Relaxed structures from a DFT study of BBB adsorbed on Si-terminated MnP-type RhSi(011) (axes b < a < c)

They can include metastable forms and reference structures, such as a clean host or a free molecule. Learned potentials proposed many of the starting structures, and made any amorphous part.

A slab (B3Rh48Si48), relaxed in rev-vdW-DF2 with the first 48 atoms held:
99
Lattice="13.2151 0 0 -5.5688 11.9845 0 0 0 22.5" pbc="T T F"
Si 12.645 1.027 6
Si 5.431 1.414 6
Si 7.949 4.023 6
Si 0.735 4.41 6
Si 3.253 7.019 6
Si 9.255 7.406 6
Si -1.443 10.016 6
Si 4.559 10.403 6
Rh 10.353 0.718 6.726
Rh 1.421 2.201 6.726
Rh 5.657 3.714 6.726
Rh 9.94 5.197 6.726
Rh 0.961 6.71 6.726
Rh 5.244 8.194 6.726
Rh -3.735 9.707 6.726
Rh 0.548 11.19 6.726
Rh 3.475 0.243 6.992
Rh 7.711 1.756 6.992
Rh -1.221 3.239 6.992
Rh 3.015 4.752 6.992
Rh 7.298 6.235 6.992
Rh -1.681 7.748 6.992
Rh 2.602 9.231 6.992
Rh 6.838 10.744 6.992
Si 3.701 2.543 7.718
Si 9.702 2.93 7.718
Si -0.995 5.539 7.718
Si 5.006 5.926 7.718
Si 7.524 8.535 7.718
Si 0.31 8.922 7.718
Si 2.828 11.531 7.718
Si -4.386 11.918 7.718
Si 0.161 2.173 8.795
Si 6.162 2.559 8.795
Si 8.68 5.169 8.795
Si 1.466 5.556 8.795
Si 3.984 8.165 8.795
Si -3.23 8.552 8.795
Si -0.712 11.161 8.795
Si 5.289 11.548 8.795
Rh 6.848 0.35 9.521
Rh 11.084 1.863 9.521
Rh 2.152 3.346 9.521
Rh 6.388 4.859 9.521
Rh -2.544 6.343 9.521
Rh 1.692 7.856 9.521
Rh 5.975 9.339 9.521
Rh -3.004 10.852 9.521
Rh 8.442 2.923 9.741
Rh 3.747 5.911 9.678
Rh 8.03 7.383 9.75
Rh -0.945 8.917 9.735
Rh 4.228 1.394 9.754
Rh -0.462 4.41 9.759
Rh 3.34 10.374 9.779
Rh 7.587 11.923 9.765
Si 4.475 3.692 10.44
Si 9.114 0.718 10.489
Si 1.957 1.076 10.532
Si 10.45 4.089 10.48
Si -0.282 6.721 10.51
Si 5.728 7.058 10.545
Si 8.259 9.694 10.487
Si 1.059 10.062 10.533
Si 2.346 6.833 11.448
Si 5.617 0.48 11.697
Si 11.721 0.803 11.673
Si 0.944 3.4 11.661
Si 6.977 3.813 11.668
Si 9.444 6.476 11.673
Si 4.751 9.457 11.669
Si -2.346 9.795 11.681
Rh 2.944 4.583 12.055
Rh 3.331 0.19 12.332
Rh 7.696 1.602 12.288
Rh -1.369 3.184 12.275
Rh 7.115 6.166 12.323
Rh -1.646 7.572 12.316
Rh 6.838 10.565 12.283
Rh 2.497 9.092 12.421
Rh 4.946 2.708 12.528
Rh 9.234 4.186 12.495
Rh 0.409 5.641 12.495
Rh 8.842 8.638 12.51
Rh 4.144 11.643 12.501
Rh 0.731 1.185 12.555
Rh -0.109 10.128 12.553
Rh 4.476 7.107 12.674
Si 9.94 1.97 13.031
Si -1.945 5.35 13.041
Si 6.528 8.338 13.096
Si -4.13 10.931 13.065
Si 1.858 11.332 13.073
Si 5.325 4.928 13.333
Si 0.541 7.926 13.301
Si 2.703 2.272 13.419
B 2.314 6.858 13.588
B 3.189 5.519 14.035
B 3.6 3.921 14.061

A slab (B3Rh48Si48), relaxed in rev-vdW-DF2 with the first 48 atoms held:
99
Lattice="13.2151 0 0 -5.5688 11.9845 0 0 0 22.5" pbc="T T F"
Si 12.645 1.027 6
Si 5.431 1.414 6
Si 7.949 4.023 6
Si 0.735 4.41 6
Si 3.253 7.019 6
Si 9.255 7.406 6
Si -1.443 10.016 6
Si 4.559 10.403 6
Rh 10.353 0.718 6.726
Rh 1.421 2.201 6.726
Rh 5.657 3.714 6.726
Rh 9.94 5.197 6.726
Rh 0.961 6.71 6.726
Rh 5.244 8.194 6.726
Rh -3.735 9.707 6.726
Rh 0.548 11.19 6.726
Rh 3.475 0.243 6.992
Rh 7.711 1.756 6.992
Rh -1.221 3.239 6.992
Rh 3.015 4.752 6.992
Rh 7.298 6.235 6.992
Rh -1.681 7.748 6.992
Rh 2.602 9.231 6.992
Rh 6.838 10.744 6.992
Si 3.701 2.543 7.718
Si 9.702 2.93 7.718
Si -0.995 5.539 7.718
Si 5.006 5.926 7.718
Si 7.524 8.535 7.718
Si 0.31 8.922 7.718
Si 2.828 11.531 7.718
Si -4.386 11.918 7.718
Si 0.161 2.173 8.795
Si 6.162 2.559 8.795
Si 8.68 5.169 8.795
Si 1.466 5.556 8.795
Si 3.984 8.165 8.795
Si -3.23 8.552 8.795
Si -0.712 11.161 8.795
Si 5.289 11.548 8.795
Rh 6.848 0.35 9.521
Rh 11.084 1.863 9.521
Rh 2.152 3.346 9.521
Rh 6.388 4.859 9.521
Rh -2.544 6.343 9.521
Rh 1.692 7.856 9.521
Rh 5.975 9.339 9.521
Rh -3.004 10.852 9.521
Rh 4.225 1.402 9.743
Rh -0.479 4.395 9.747
Rh 3.743 5.923 9.743
Rh -0.945 8.92 9.719
Rh 3.349 10.385 9.748
Rh 7.574 11.901 9.743
Rh 8.464 2.953 9.768
Rh 8.001 7.369 9.757
Si 9.127 0.718 10.487
Si 1.925 1.091 10.484
Si 4.423 3.725 10.49
Si 10.475 4.061 10.535
Si -0.225 6.702 10.473
Si 5.733 7.064 10.511
Si 8.266 9.671 10.535
Si 1.072 10.055 10.48
Si 9.408 6.462 11.455
Si -2.39 9.812 11.618
Si 5.628 0.491 11.666
Si 11.71 0.812 11.666
Si 0.891 3.507 11.689
Si 7 3.856 11.673
Si 2.257 6.817 11.716
Si 4.744 9.456 11.664
Rh -1.749 7.592 12.109
Rh 3.322 0.177 12.271
Rh 7.721 1.619 12.285
Rh 2.998 4.612 12.287
Rh 2.445 9.15 12.306
Rh 6.884 10.556 12.29
Rh -1.406 3.185 12.362
Rh 0.72 1.171 12.506
Rh 5.01 2.667 12.501
Rh 4.581 7.156 12.536
Rh -0.156 10.156 12.459
Rh 4.146 11.633 12.508
Rh 9.207 4.241 12.578
Rh 0.221 5.675 12.553
Rh 7.249 6.168 12.606
Rh 8.899 8.568 12.702
Si 2.704 2.364 13.025
Si 1.837 11.343 13.049
Si 9.931 1.951 13.071
Si 5.232 4.946 13.129
Si 6.529 8.385 13.101
Si -4.121 10.944 13.092
Si 0.551 7.985 13.31
Si -1.962 5.24 13.405
B 9.228 6.266 13.587
B -2.657 7.076 14.138
B -1.037 7.123 14.124

A slab (B3Rh48Si48), relaxed in rev-vdW-DF2 with the first 48 atoms held:
99
Lattice="13.2151 0 0 -5.5688 11.9845 0 0 0 22.5" pbc="T T F"
Si 12.645 1.027 6
Si 5.431 1.414 6
Si 7.949 4.023 6
Si 0.735 4.41 6
Si 3.253 7.019 6
Si 9.255 7.406 6
Si -1.443 10.016 6
Si 4.559 10.403 6
Rh 10.353 0.718 6.726
Rh 1.421 2.201 6.726
Rh 5.657 3.714 6.726
Rh 9.94 5.197 6.726
Rh 0.961 6.71 6.726
Rh 5.244 8.194 6.726
Rh -3.735 9.707 6.726
Rh 0.548 11.19 6.726
Rh 3.475 0.243 6.992
Rh 7.711 1.756 6.992
Rh -1.221 3.239 6.992
Rh 3.015 4.752 6.992
Rh 7.298 6.235 6.992
Rh -1.681 7.748 6.992
Rh 2.602 9.231 6.992
Rh 6.838 10.744 6.992
Si 3.701 2.543 7.718
Si 9.702 2.93 7.718
Si -0.995 5.539 7.718
Si 5.006 5.926 7.718
Si 7.524 8.535 7.718
Si 0.31 8.922 7.718
Si 2.828 11.531 7.718
Si -4.386 11.918 7.718
Si 0.161 2.173 8.795
Si 6.162 2.559 8.795
Si 8.68 5.169 8.795
Si 1.466 5.556 8.795
Si 3.984 8.165 8.795
Si -3.23 8.552 8.795
Si -0.712 11.161 8.795
Si 5.289 11.548 8.795
Rh 6.848 0.35 9.521
Rh 11.084 1.863 9.521
Rh 2.152 3.346 9.521
Rh 6.388 4.859 9.521
Rh -2.544 6.343 9.521
Rh 1.692 7.856 9.521
Rh 5.975 9.339 9.521
Rh -3.004 10.852 9.521
Rh 4.226 1.392 9.739
Rh 8.44 2.93 9.744
Rh -0.473 4.394 9.728
Rh 3.746 5.916 9.738
Rh 8.042 7.385 9.732
Rh -0.942 8.921 9.747
Rh 3.37 10.406 9.758
Rh 7.56 11.885 9.783
Si 9.12 0.746 10.451
Si 1.936 1.08 10.491
Si 4.432 3.699 10.476
Si 10.457 4.09 10.473
Si -0.271 6.699 10.49
Si 5.763 7.062 10.478
Si 8.261 9.68 10.465
Si 1.066 10.078 10.482
Si 11.684 0.824 11.634
Si 4.747 9.372 11.615
Si 5.657 0.42 11.683
Si 0.92 3.45 11.66
Si 7.019 3.768 11.667
Si 9.432 6.478 11.671
Si 2.299 6.757 11.665
Si -2.417 9.779 11.655
Rh -1.381 3.163 12.234
Rh 2.41 9.113 12.229
Rh 3.323 0.159 12.279
Rh 7.749 1.544 12.275
Rh 3.019 4.556 12.263
Rh 7.141 6.15 12.269
Rh -1.7 7.576 12.264
Rh 4.087 11.508 12.412
Rh 0.708 1.159 12.507
Rh 5.029 2.607 12.485
Rh 9.232 4.16 12.471
Rh 0.302 5.618 12.512
Rh 4.537 7.123 12.49
Rh 8.774 8.671 12.514
Rh -0.189 10.128 12.479
Rh 6.736 10.64 12.58
Si 2.714 2.333 13.044
Si 5.247 4.913 13.043
Si -2.003 5.341 13.062
Si 0.538 7.916 13.064
Si 6.501 8.293 13.106
Si -4.13 10.952 13.074
Si 9.962 2.041 13.287
Si 1.744 11.204 13.303
B 5.692 11.612 13.945
B 8.481 0.577 14.114
B 10.028 0.454 14.548

A slab (B3Rh48Si48), relaxed in rev-vdW-DF2 with the first 48 atoms held:
99
Lattice="13.2151 0 0 -5.5688 11.9845 0 0 0 22.5" pbc="T T F"
Si 12.645 1.027 6
Si 5.431 1.414 6
Si 7.949 4.023 6
Si 0.735 4.41 6
Si 3.253 7.019 6
Si 9.255 7.406 6
Si -1.443 10.016 6
Si 4.559 10.403 6
Rh 10.353 0.718 6.726
Rh 1.421 2.201 6.726
Rh 5.657 3.714 6.726
Rh 9.94 5.197 6.726
Rh 0.961 6.71 6.726
Rh 5.244 8.194 6.726
Rh -3.735 9.707 6.726
Rh 0.548 11.19 6.726
Rh 3.475 0.243 6.992
Rh 7.711 1.756 6.992
Rh -1.221 3.239 6.992
Rh 3.015 4.752 6.992
Rh 7.298 6.235 6.992
Rh -1.681 7.748 6.992
Rh 2.602 9.231 6.992
Rh 6.838 10.744 6.992
Si 3.701 2.543 7.718
Si 9.702 2.93 7.718
Si -0.995 5.539 7.718
Si 5.006 5.926 7.718
Si 7.524 8.535 7.718
Si 0.31 8.922 7.718
Si 2.828 11.531 7.718
Si -4.386 11.918 7.718
Si 0.161 2.173 8.795
Si 6.162 2.559 8.795
Si 8.68 5.169 8.795
Si 1.466 5.556 8.795
Si 3.984 8.165 8.795
Si -3.23 8.552 8.795
Si -0.712 11.161 8.795
Si 5.289 11.548 8.795
Rh 6.848 0.35 9.521
Rh 11.084 1.863 9.521
Rh 2.152 3.346 9.521
Rh 6.388 4.859 9.521
Rh -2.544 6.343 9.521
Rh 1.692 7.856 9.521
Rh 5.975 9.339 9.521
Rh -3.004 10.852 9.521
Rh -0.462 4.397 9.734
Rh -0.95 8.907 9.736
Rh 3.35 10.385 9.74
Rh 7.574 11.912 9.741
Rh 4.244 1.434 9.779
Rh 8.444 2.905 9.758
Rh 3.749 5.916 9.755
Rh 8.034 7.376 9.769
Si 9.129 0.696 10.495
Si 1.935 1.095 10.493
Si 4.38 3.725 10.528
Si 10.492 4.095 10.47
Si -0.26 6.694 10.523
Si 5.754 7.071 10.509
Si 8.252 9.702 10.489
Si 1.063 10.068 10.483
Si 6.939 3.776 11.466
Si 9.5 6.478 11.621
Si 5.648 0.449 11.666
Si 11.714 0.824 11.656
Si 0.915 3.499 11.694
Si 2.317 6.746 11.71
Si 4.753 9.439 11.668
Si -2.37 9.799 11.661
Rh 3.34 0.205 12.289
Rh -1.44 3.204 12.293
Rh -1.691 7.583 12.27
Rh 2.455 9.128 12.259
Rh 6.833 10.589 12.269
Rh 9.076 4.025 12.418
Rh 3.068 4.56 12.375
Rh 7.254 6.138 12.421
Rh 0.718 1.188 12.511
Rh 7.645 1.583 12.523
Rh 4.6 7.129 12.537
Rh 8.85 8.654 12.509
Rh -0.147 10.139 12.501
Rh 4.124 11.637 12.51
Rh 5.109 2.644 12.618
Rh 0.27 5.636 12.559
Si -4.14 10.954 13.032
Si 10.003 1.913 13.121
Si 2.714 2.349 13.087
Si 0.536 7.924 13.071
Si 6.559 8.358 13.072
Si 1.836 11.28 13.111
Si 5.323 4.958 13.242
Si -2.143 5.398 13.365
B 6.932 3.268 13.643
B 7.711 4.657 14.101
B 9.209 5.281 14.132

A slab (B3Rh48Si48), relaxed in rev-vdW-DF2 with the first 48 atoms held:
99
Lattice="13.2151 0 0 -5.5688 11.9845 0 0 0 22.5" pbc="T T F"
Si 12.645 1.027 6
Si 5.431 1.414 6
Si 7.949 4.023 6
Si 0.735 4.41 6
Si 3.253 7.019 6
Si 9.255 7.406 6
Si -1.443 10.016 6
Si 4.559 10.403 6
Rh 10.353 0.718 6.726
Rh 1.421 2.201 6.726
Rh 5.657 3.714 6.726
Rh 9.94 5.197 6.726
Rh 0.961 6.71 6.726
Rh 5.244 8.194 6.726
Rh -3.735 9.707 6.726
Rh 0.548 11.19 6.726
Rh 3.475 0.243 6.992
Rh 7.711 1.756 6.992
Rh -1.221 3.239 6.992
Rh 3.015 4.752 6.992
Rh 7.298 6.235 6.992
Rh -1.681 7.748 6.992
Rh 2.602 9.231 6.992
Rh 6.838 10.744 6.992
Si 3.701 2.543 7.718
Si 9.702 2.93 7.718
Si -0.995 5.539 7.718
Si 5.006 5.926 7.718
Si 7.524 8.535 7.718
Si 0.31 8.922 7.718
Si 2.828 11.531 7.718
Si -4.386 11.918 7.718
Si 0.161 2.173 8.795
Si 6.162 2.559 8.795
Si 8.68 5.169 8.795
Si 1.466 5.556 8.795
Si 3.984 8.165 8.795
Si -3.23 8.552 8.795
Si -0.712 11.161 8.795
Si 5.289 11.548 8.795
Rh 6.848 0.35 9.521
Rh 11.084 1.863 9.521
Rh 2.152 3.346 9.521
Rh 6.388 4.859 9.521
Rh -2.544 6.343 9.521
Rh 1.692 7.856 9.521
Rh 5.975 9.339 9.521
Rh -3.004 10.852 9.521
Rh 4.22 1.393 9.735
Rh 8.443 2.922 9.729
Rh -0.464 4.402 9.745
Rh 3.748 5.924 9.737
Rh 3.354 10.382 9.728
Rh 7.57 11.911 9.728
Rh 8.052 7.401 9.762
Rh -0.953 8.907 9.76
Si 9.128 0.708 10.481
Si 1.93 1.082 10.485
Si 4.422 3.708 10.477
Si 10.467 4.072 10.481
Si -0.259 6.713 10.486
Si 5.757 7.063 10.505
Si 8.26 9.708 10.453
Si 1.072 10.063 10.468
Si 9.448 6.389 11.637
Si -2.383 9.78 11.636
Si 5.614 0.457 11.665
Si 11.704 0.775 11.665
Si 0.892 3.448 11.679
Si 6.982 3.782 11.654
Si 2.256 6.802 11.681
Si 4.76 9.441 11.654
Rh 2.987 4.583 12.249
Rh 6.875 10.531 12.235
Rh 3.315 0.149 12.273
Rh 7.706 1.561 12.259
Rh -1.405 3.133 12.266
Rh 7.133 6.145 12.308
Rh -1.739 7.565 12.281
Rh 2.473 9.159 12.252
Rh 9.204 4.123 12.442
Rh 0.718 1.147 12.503
Rh 4.996 2.634 12.496
Rh 0.25 5.618 12.481
Rh 4.524 7.157 12.516
Rh -0.153 10.13 12.454
Rh 4.153 11.61 12.493
Rh 8.838 8.554 12.678
Si 2.705 2.339 13.038
Si 5.223 4.937 13.047
Si 1.84 11.315 13.044
Si 9.936 1.923 13.063
Si 6.514 8.317 13.091
Si -4.141 10.921 13.061
Si 0.698 8.004 13.278
Si -2.045 5.18 13.355
B -3.273 7.614 14.008
B -0.581 6.896 14.185
B -2.102 6.717 14.621
